Relaxed structures from a DFT study of Mg at the coincidence interface of Rh(111) with Al-terminated α-Al2O3(0001)

They can include metastable forms and reference structures, such as a clean host or a free molecule. Learned potentials proposed many of the starting structures, and made any amorphous part.

A periodic cell (Al32MgO48Rh83), relaxed in r2SCAN with the first 28 atoms held:
164
Lattice="8.0621 4.6547 0 -8.0621 4.6547 0 0 0 24.9" pbc="T T T"
O 1.308 0.843 20.363
O 2.65 3.04 20.363
O 0.077 3.103 20.363
O -2.723 3.17 20.363
O 5.339 3.17 20.363
O -3.954 5.43 20.363
O -1.381 5.367 20.363
O 4.108 5.43 20.363
O 6.681 5.367 20.363
O 1.308 5.498 20.363
O 2.65 7.694 20.363
O 0.077 7.758 20.363
Al -1.342 2.329 20.955
Al -5.374 4.656 20.955
Al 2.689 4.656 20.955
Al -1.342 6.983 20.955
Rh 0.012 1.549 23.277
Rh 2.687 1.564 23.277
Rh -4.019 3.876 23.277
Rh -1.344 3.892 23.277
Rh 1.336 3.872 23.277
Rh 4.043 3.876 23.277
Rh 6.718 3.892 23.277
Rh -2.695 6.2 23.277
Rh 0.012 6.203 23.277
Rh 2.687 6.219 23.277
Rh 5.367 6.2 23.277
Rh 1.336 8.527 23.277
Rh -1.336 0.784 0.54
Rh -5.367 3.112 0.54
Rh -2.672 3.091 0.538
Rh -0.006 3.094 0.54
Rh 2.695 3.112 0.541
Rh -6.703 5.418 0.541
Rh -4.036 5.422 0.54
Rh -1.337 5.439 0.541
Rh 1.36 5.418 0.54
Rh 4.025 5.422 0.538
Rh -2.672 7.746 0.541
Rh -0.005 7.75 0.541
Rh -4.019 2.32 2.711
Rh -1.333 2.32 2.728
Rh 1.355 2.321 2.706
Rh -8.05 4.647 2.714
Rh -5.363 4.647 2.727
Rh -2.677 4.649 2.708
Rh 0.011 4.647 2.71
Rh 2.697 4.647 2.729
Rh 5.386 4.649 2.707
Rh -4.02 6.976 2.71
Rh -1.332 6.975 2.727
Rh 1.355 6.975 2.706
Rh 0.017 1.539 4.916
Rh -4.014 3.868 4.913
Rh -1.329 3.868 4.913
Rh 1.356 3.867 4.924
Rh 4.047 3.869 4.914
Rh -5.359 6.197 4.915
Rh -2.671 6.199 4.923
Rh 0.016 6.195 4.916
Rh 2.703 6.196 4.914
Rh 5.391 6.196 4.924
Rh -1.326 8.524 4.916
Rh 1.363 8.521 4.925
Rh -1.324 0.763 7.119
Rh -5.359 3.093 7.109
Rh -2.669 3.089 7.12
Rh 0.025 3.096 7.103
Rh 2.715 3.092 7.121
Rh -6.699 5.421 7.122
Rh -4.015 5.413 7.121
Rh -1.321 5.412 7.12
Rh 1.367 5.422 7.121
Rh 4.049 5.419 7.12
Rh -2.669 7.735 7.103
Rh 0.014 7.744 7.122
Rh -1.336 2.304 9.295
Rh 1.362 2.317 9.276
Rh -5.353 4.634 9.296
Rh -2.666 4.631 9.287
Rh 0.025 4.633 9.315
Rh 2.714 4.644 9.299
Rh 5.398 4.655 9.282
Rh -4.002 6.967 9.314
Rh -1.328 6.966 9.289
Rh 1.371 6.97 9.282
Rh 4.063 6.962 9.328
Rh 0.018 9.297 9.319
Rh 0.06 1.6 11.446
Rh -1.36 8.452 11.444
Rh 1.428 3.824 11.475
Rh -3.988 3.901 11.492
Rh -1.372 3.851 11.456
Rh 4.04 3.909 11.452
Rh -5.402 6.149 11.485
Rh -2.603 6.151 11.475
Rh 2.683 6.154 11.489
Rh 0.036 6.253 11.484
Rh 1.443 8.471 11.476
Mg 5.513 6.112 11.692
Al 4.031 2.329 13.422
Al -8.053 4.649 13.392
Al -0.002 4.657 13.424
Al -4.107 2.372 13.579
O 2.563 1.536 13.826
O 0.018 1.66 13.812
O 1.416 3.785 13.826
O -1.467 3.854 13.811
O 6.6 3.869 13.813
O -4.002 4.046 13.824
O 4.06 4 13.812
O -2.602 6.13 13.823
O 2.524 6.154 13.822
O 5.42 6.15 13.777
O 0.022 6.325 13.826
O 1.43 8.446 13.828
Al -1.357 2.331 14.783
Al 2.675 4.641 14.798
Al -5.389 4.677 14.805
Al -1.351 6.998 14.792
Al 5.367 4.66 15.043
Al 1.328 2.33 15.051
Al -2.687 4.674 15.057
Al 1.322 6.98 15.062
O -1.352 0.881 15.972
O -2.622 3.055 15.966
O -0.101 3.061 15.98
O -5.365 3.194 15.963
O 2.685 3.203 15.987
O -6.644 5.383 15.987
O -4.125 5.393 15.993
O 1.419 5.376 15.991
O 3.939 5.399 15.965
O -1.342 5.537 15.986
O -2.613 7.714 15.978
O -0.096 7.72 15.986
Al -0.009 0.006 16.917
Al -4.035 2.33 16.925
Al 4.028 2.336 16.92
Al -0.008 4.656 16.921
Al -1.346 2.33 17.393
Al -5.376 4.665 17.405
Al 2.678 4.656 17.4
Al -1.346 6.985 17.398
O 0.016 1.446 18.185
O 2.768 1.628 18.192
O -4.015 3.774 18.186
O 4.048 3.779 18.185
O 1.235 3.916 18.189
O -1.267 3.951 18.184
O 6.799 3.953 18.186
O 0.017 6.101 18.189
O -2.792 6.248 18.188
O 5.27 6.246 18.183
O 2.769 6.279 18.186
O 1.241 8.572 18.184
Al 1.343 2.329 19.247
Al -2.687 4.657 19.246
Al 5.375 4.657 19.245
Al 1.343 6.984 19.246
Al 0 0.001 19.496
Al -4.03 2.329 19.499
Al 4.032 2.329 19.498
Al 0.001 4.656 19.497

A slab (Al32MgO48Rh83), relaxed in r2SCAN with the first 28 atoms held:
164
Lattice="8.0621 4.6547 0 -8.0621 4.6547 0 0 0 35.74" pbc="T T F"
O 1.308 0.843 13.251
O 2.65 3.039 13.251
O 0.077 3.103 13.251
O -2.723 3.17 13.251
O 5.34 3.17 13.251
O -3.954 5.43 13.251
O -1.381 5.367 13.251
O 4.108 5.43 13.251
O 6.681 5.367 13.251
O 1.308 5.497 13.251
O 2.65 7.694 13.251
O 0.077 7.757 13.251
Al -1.342 2.328 13.843
Al -5.373 4.655 13.843
Al 2.689 4.655 13.843
Al -1.342 6.983 13.843
Rh 0.012 1.548 16.164
Rh 2.687 1.564 16.164
Rh -4.019 3.876 16.164
Rh -1.344 3.891 16.164
Rh 1.336 3.872 16.164
Rh 4.043 3.876 16.164
Rh 6.718 3.891 16.164
Rh -2.695 6.199 16.164
Rh 0.012 6.203 16.164
Rh 2.687 6.219 16.164
Rh 5.367 6.199 16.164
Rh 1.336 8.527 16.164
Al 0.001 0.001 6.499
Al -4.03 2.328 6.499
Al 4.032 2.328 6.499
Al 0.001 4.655 6.499
O 2.576 1.531 6.706
O 0.04 1.661 6.707
O 1.42 3.792 6.707
O -1.455 3.859 6.707
O 6.607 3.859 6.707
O -3.991 3.988 6.707
O 4.071 3.988 6.707
O -2.611 6.12 6.706
O 5.451 6.12 6.706
O 2.576 6.186 6.707
O 0.04 6.315 6.707
O 1.42 8.447 6.707
Al -1.342 2.328 7.622
Al -5.373 4.655 7.622
Al 2.689 4.655 7.622
Al -1.342 6.983 7.622
Al 1.345 2.328 7.875
Al -2.686 4.655 7.875
Al 5.376 4.655 7.875
Al 1.345 6.983 7.875
O -1.342 0.876 8.884
O -2.6 3.054 8.884
O -0.085 3.055 8.884
O -5.373 3.203 8.884
O 2.689 3.203 8.884
O -6.631 5.381 8.884
O -4.116 5.382 8.884
O 1.431 5.381 8.884
O 3.946 5.382 8.884
O -1.342 5.531 8.884
O -2.6 7.708 8.884
O -0.085 7.71 8.884
Al 0.001 0.001 9.773
Al -4.03 2.328 9.773
Al 4.032 2.328 9.773
Al 0.001 4.655 9.773
Al -1.342 2.328 10.219
Al -5.373 4.655 10.219
Al 2.689 4.655 10.219
Al -1.342 6.983 10.219
O 0.011 1.448 11.089
O 2.774 1.613 11.09
O -4.02 3.776 11.09
O 4.042 3.775 11.09
O -1.257 3.94 11.09
O 1.25 3.923 11.089
O 6.805 3.94 11.09
O 0.011 6.103 11.089
O -2.781 6.251 11.089
O 2.774 6.268 11.09
O 5.281 6.251 11.089
O 1.25 8.578 11.09
Al 1.345 2.328 12.083
Al -2.686 4.655 12.083
Al 5.376 4.655 12.083
Al 1.345 6.983 12.083
Al 0.001 0.001 12.347
Al -4.03 2.328 12.347
Al 4.033 2.328 12.347
Al 0.001 4.655 12.347
Rh -1.343 0.789 18.323
Rh -5.374 3.116 18.326
Rh -2.677 3.094 18.323
Rh -0.013 3.097 18.325
Rh 2.687 3.116 18.326
Rh -6.709 5.422 18.326
Rh -4.043 5.425 18.325
Rh -1.344 5.443 18.326
Rh 1.354 5.422 18.325
Rh 4.018 5.425 18.323
Rh -2.677 7.75 18.326
Rh -0.012 7.752 18.325
Rh -1.347 2.325 20.513
Rh 1.341 2.326 20.495
Rh 4.029 2.328 20.496
Rh -5.375 4.653 20.513
Rh -2.689 4.656 20.498
Rh -0.002 4.653 20.496
Rh 2.684 4.653 20.516
Rh 5.373 4.656 20.496
Rh -1.345 6.982 20.513
Rh 1.343 6.98 20.495
Rh 4.031 6.98 20.497
Rh 0 9.307 20.498
Rh -0.002 1.549 22.705
Rh 2.686 1.551 22.702
Rh -4.03 3.878 22.705
Rh -1.347 3.878 22.705
Rh 1.338 3.876 22.712
Rh 4.029 3.879 22.705
Rh 6.718 3.88 22.705
Rh -2.689 6.21 22.712
Rh -0.001 6.205 22.702
Rh 2.687 6.204 22.705
Rh 5.373 6.205 22.716
Rh 1.346 8.53 22.712
Rh 1.339 0.78 24.909
Rh -2.688 3.1 24.918
Rh 0.003 3.104 24.897
Rh 2.693 3.103 24.91
Rh -4.036 5.423 24.91
Rh -1.342 5.424 24.909
Rh 1.347 5.435 24.91
Rh 4.031 5.43 24.919
Rh 6.715 5.431 24.918
Rh -2.688 7.751 24.898
Rh -0.009 7.757 24.91
Rh 2.681 7.76 24.898
Rh -1.364 2.315 27.123
Rh 1.338 2.333 27.073
Rh -5.383 4.648 27.079
Rh -2.689 4.645 27.091
Rh 0.003 4.647 27.073
Rh 2.692 4.657 27.098
Rh 5.372 4.674 27.117
Rh 8.053 4.658 27.092
Rh -4.025 6.978 27.075
Rh -1.353 6.978 27.079
Rh 1.344 6.988 27.074
Rh 4.047 6.97 27.117
Rh 0.025 1.538 29.233
Rh 2.684 1.549 29.244
Rh -4.039 3.91 29.231
Rh -1.342 3.907 29.233
Rh 1.33 3.871 29.237
Rh 4.001 3.858 29.232
Rh -2.691 6.215 29.238
Rh -0.003 6.204 29.244
Rh 2.654 6.19 29.233
Rh -1.32 8.51 29.231
Rh 1.35 8.525 29.238
Mg 5.37 6.203 29.632

A slab (Al32MgO48Rh83), relaxed in r2SCAN with the first 28 atoms held:
164
Lattice="8.0621 4.6547 0 -8.0621 4.6547 0 0 0 35.74" pbc="T T F"
O 1.308 0.843 13.251
O 2.65 3.039 13.251
O 0.077 3.103 13.251
O -2.723 3.17 13.251
O 5.34 3.17 13.251
O -3.954 5.43 13.251
O -1.381 5.367 13.251
O 4.108 5.43 13.251
O 6.681 5.367 13.251
O 1.308 5.497 13.251
O 2.65 7.694 13.251
O 0.077 7.757 13.251
Al -1.342 2.328 13.843
Al -5.373 4.655 13.843
Al 2.689 4.655 13.843
Al -1.342 6.983 13.843
Rh 0.012 1.548 16.164
Rh 2.687 1.564 16.164
Rh -4.019 3.876 16.164
Rh -1.344 3.891 16.164
Rh 1.336 3.872 16.164
Rh 4.043 3.876 16.164
Rh 6.718 3.891 16.164
Rh -2.695 6.199 16.164
Rh 0.012 6.203 16.164
Rh 2.687 6.219 16.164
Rh 5.367 6.199 16.164
Rh 1.336 8.527 16.164
Al 0.001 0.001 6.5
Al -4.03 2.328 6.5
Al 4.032 2.328 6.5
Al 0.001 4.655 6.5
O 2.576 1.531 6.707
O 0.04 1.661 6.707
O 1.42 3.793 6.707
O -1.455 3.859 6.707
O 6.607 3.859 6.707
O -3.991 3.988 6.707
O 4.071 3.988 6.707
O -2.611 6.12 6.707
O 5.451 6.12 6.707
O 2.576 6.186 6.707
O 0.04 6.315 6.707
O 1.42 8.447 6.707
Al -1.342 2.328 7.623
Al -5.373 4.655 7.623
Al 2.689 4.655 7.623
Al -1.342 6.983 7.623
Al 1.345 2.328 7.876
Al -2.686 4.655 7.876
Al 5.376 4.655 7.876
Al 1.345 6.983 7.876
O -1.342 0.876 8.884
O -2.6 3.054 8.884
O -0.085 3.055 8.884
O -5.373 3.203 8.884
O 2.689 3.203 8.884
O -6.631 5.381 8.884
O -4.116 5.382 8.884
O 1.431 5.381 8.884
O 3.946 5.382 8.884
O -1.342 5.531 8.884
O -2.6 7.708 8.884
O -0.085 7.709 8.884
Al 0.001 0.001 9.773
Al -4.03 2.328 9.773
Al 4.032 2.328 9.773
Al 0.001 4.655 9.773
Al -1.342 2.328 10.22
Al -5.373 4.655 10.22
Al 2.689 4.655 10.22
Al -1.342 6.983 10.22
O 0.011 1.448 11.09
O 2.774 1.613 11.09
O -4.02 3.775 11.09
O 4.042 3.776 11.09
O -1.257 3.94 11.09
O 1.25 3.923 11.09
O 6.805 3.94 11.09
O 0.011 6.103 11.09
O -2.781 6.251 11.09
O 2.774 6.268 11.09
O 5.281 6.251 11.09
O 1.25 8.578 11.09
Al 1.345 2.328 12.083
Al -2.686 4.655 12.083
Al 5.376 4.656 12.083
Al 1.345 6.982 12.083
Al 0.001 0.001 12.348
Al -4.03 2.328 12.347
Al 4.033 2.328 12.347
Al 0.001 4.656 12.347
Rh -1.34 0.79 18.325
Rh -5.371 3.116 18.326
Rh -2.676 3.096 18.323
Rh -0.011 3.101 18.326
Rh 2.691 3.117 18.324
Rh -6.707 5.423 18.324
Rh -4.041 5.427 18.324
Rh -1.341 5.444 18.324
Rh 1.355 5.423 18.324
Rh 4.02 5.427 18.324
Rh -2.677 7.75 18.326
Rh -0.011 7.754 18.325
Rh 0.002 0.001 20.499
Rh -4.026 2.326 20.502
Rh -1.341 2.33 20.509
Rh 1.344 2.33 20.492
Rh 4.029 2.326 20.502
Rh -5.372 4.654 20.509
Rh -2.686 4.656 20.494
Rh 0.002 4.66 20.502
Rh 2.689 4.656 20.513
Rh 5.376 4.655 20.492
Rh -1.344 6.984 20.509
Rh 1.347 6.984 20.492
Rh -2.693 1.558 22.695
Rh 0.003 1.552 22.707
Rh 2.698 1.558 22.694
Rh -6.717 3.882 22.708
Rh -4.032 3.885 22.707
Rh -1.343 3.876 22.707
Rh 1.348 3.876 22.708
Rh 4.037 3.885 22.708
Rh 6.723 3.882 22.708
Rh -2.68 6.209 22.708
Rh 0.002 6.199 22.694
Rh 2.685 6.209 22.707
Rh -1.349 0.784 24.896
Rh 1.358 0.784 24.895
Rh -5.383 3.114 24.92
Rh -2.684 3.107 24.913
Rh 0.003 3.092 24.92
Rh 2.693 3.108 24.915
Rh 5.391 3.112 24.92
Rh -4.026 5.434 24.914
Rh -1.34 5.432 24.914
Rh 1.349 5.431 24.914
Rh 4.032 5.434 24.914
Rh 0.004 7.75 24.896
Mg 0.003 0.003 27.11
Rh -4.03 2.332 27.084
Rh -1.341 2.328 27.102
Rh 1.348 2.328 27.094
Rh 4.037 2.331 27.086
Rh -5.372 4.659 27.101
Rh -2.683 4.657 27.085
Rh 0.004 4.654 27.084
Rh 2.691 4.658 27.092
Rh 5.38 4.659 27.095
Rh -1.338 6.986 27.102
Rh 1.345 6.985 27.095
Rh -2.674 1.549 29.234
Rh 2.681 1.548 29.236
Rh -4.026 3.883 29.237
Rh -1.342 3.884 29.238
Rh 1.35 3.883 29.237
Rh 4.031 3.883 29.238
Rh -2.684 6.206 29.238
Rh 0.003 6.22 29.234
Rh 2.692 6.206 29.238
Rh 0.003 1.558 29.257
Rh -6.711 3.88 29.257
Rh 6.716 3.878 29.257
